Relaxed surfaces of NbOFCl2 (Cmcm)

Miller indices refer to the conventional cell with roughly a = 14.0 Å, b = 5.6 Å, c = 5.6 Å. A slab's termination, or an adsorbate's site, needn't be the most stable one. Unless it was free, the lattice is the bulk crystal's, which may come from another functional.

A (100) slab (8 Cl, 4 F, 4 Nb and 4 O atoms), relaxed in r2SCAN+rVV10:
20
Lattice="5.5935 0 0 0 5.5891 0 0 0 26.3756" pbc="T T F"
Cl 1.52 1.397 7.38
Cl 4.073 4.192 7.38
O 0 0 9.68
F 2.797 0 9.678
Nb 1.252 1.397 9.678
O 0 2.795 9.68
F 2.797 2.795 9.678
Nb 4.342 4.192 9.678
Cl 1.522 1.397 11.976
Cl 4.071 4.192 11.976
Cl 4.319 1.397 14.4
Cl 1.275 4.192 14.4
F 0 0 16.697
O 2.797 0 16.696
Nb 4.049 1.397 16.697
F 0 2.795 16.697
O 2.797 2.795 16.696
Nb 1.545 4.192 16.697
Cl 4.317 1.397 18.996
Cl 1.276 4.192 18.996

A (510) slab (20 Cl, 10 F, 10 Nb and 10 O atoms), relaxed in r2SCAN+rVV10:
50
Lattice="5.5891 0 0 0 15.6384 0 0 0 27.5398" pbc="T T F"
F 3.566 12.109 6.784
Cl 1.413 8.097 7.342
Cl 0.338 13.542 7.926
Nb 4.406 11.877 8.416
Cl 4.149 5.867 8.467
O 0.073 10.575 8.605
O 2.908 10.503 8.722
Nb 1.549 9.443 9.222
Cl 1.346 3.139 9.848
F 5.481 8.148 9.902
F 2.71 7.972 10.011
Cl 3.765 12.823 10.37
Nb 4.308 6.692 10.625
Cl 4.196 0.863 11.037
O 0.167 5.667 11.123
O 2.956 5.44 11.229
Cl 1.363 10.239 11.397
Nb 1.504 4.452 11.749
F 5.433 3.23 12.426
Cl 1.266 13.896 12.433
F 2.65 2.942 12.518
Cl 4.158 7.89 12.601
Nb 4.284 1.737 13.18
Cl 4.186 11.605 13.638
O 0.167 0.78 13.731
O 2.962 0.486 13.808
Cl 1.391 5.299 13.901
Nb 1.49 15.168 14.36
Cl 1.364 9.015 14.939
F 5.444 13.962 15.021
Cl 4.061 3.009 15.107
F 2.638 13.675 15.113
Nb 4.299 12.453 15.791
Cl 4.158 6.666 16.143
O 0.161 11.464 16.311
O 2.961 11.237 16.417
Cl 1.402 0.403 16.503
Nb 1.514 10.213 16.915
Cl 0.97 4.082 17.17
F 5.505 8.933 17.529
F 2.686 8.756 17.638
Cl 4.141 13.766 17.692
Nb 4.344 7.462 18.318
O 0.114 6.402 18.817
O 2.867 6.33 18.935
Nb 1.611 5.027 19.124
Cl 1.354 11.037 19.072
Cl 3.132 3.362 19.614
Cl 4.207 8.808 20.198
F 0.772 4.795 20.755

A (310) slab (12 Cl, 6 F, 6 Nb and 6 O atoms), relaxed in r2SCAN+rVV10:
30
Lattice="5.5891 0 0 0 10.9274 0 0 0 25.5307" pbc="T T F"
F 3.58 7.729 6.887
Cl 0.38 9.286 7.79
Cl 1.422 3.758 8.281
Nb 4.424 7.742 8.533
O 0.064 6.456 8.909
O 2.9 6.455 9.049
Nb 1.557 5.519 9.779
Cl 4.167 1.805 10.079
Cl 3.811 8.983 10.324
F 5.509 4.411 10.777
F 2.737 4.305 10.887
Cl 1.341 6.834 11.688
Nb 4.322 3.246 11.892
Cl 1.319 10.609 12.125
O 0.134 2.412 12.716
O 2.929 2.263 12.815
Cl 4.113 4.994 13.406
Nb 1.528 1.43 13.639
Cl 4.135 8.769 13.843
F 5.531 0.37 14.644
F 2.714 0.264 14.754
Cl 1.016 6.62 15.207
Cl 1.373 2.87 15.451
Nb 4.352 10.084 15.752
O 0.105 9.147 16.482
O 2.859 9.147 16.621
Nb 1.629 7.861 16.997
Cl 4.217 0.918 17.25
Cl 3.175 6.317 17.741
F 0.785 7.874 18.644

A (100) slab (12 Cl, 6 F, 6 Nb and 6 O atoms), relaxed in r2SCAN+rVV10 with the first 10 atoms held:
30
Lattice="5.5935 0 0 0 5.5891 0 0 0 33.3764" pbc="T T F"
Cl 4.321 1.397 14.391
Cl 1.272 4.192 14.391
F 0 0 16.688
O 2.797 0 16.688
Nb 4.049 1.397 16.688
F 0 2.795 16.688
O 2.797 2.795 16.688
Nb 1.544 4.192 16.688
Cl 4.321 1.397 18.986
Cl 1.272 4.192 18.986
Cl 1.52 1.397 7.38
Cl 4.073 4.192 7.38
O 0 0 9.68
F 2.797 0 9.678
Nb 1.252 1.397 9.678
O 0 2.795 9.68
F 2.797 2.795 9.678
Nb 4.342 4.192 9.678
Cl 1.522 1.397 11.976
Cl 4.071 4.192 11.976
Cl 1.522 1.397 21.4
Cl 4.071 4.192 21.4
O 0 0 23.697
F 2.797 0 23.698
Nb 1.252 1.397 23.698
O 0 2.795 23.697
F 2.797 2.795 23.698
Nb 4.342 4.192 23.698
Cl 1.52 1.397 25.996
Cl 4.073 4.192 25.996
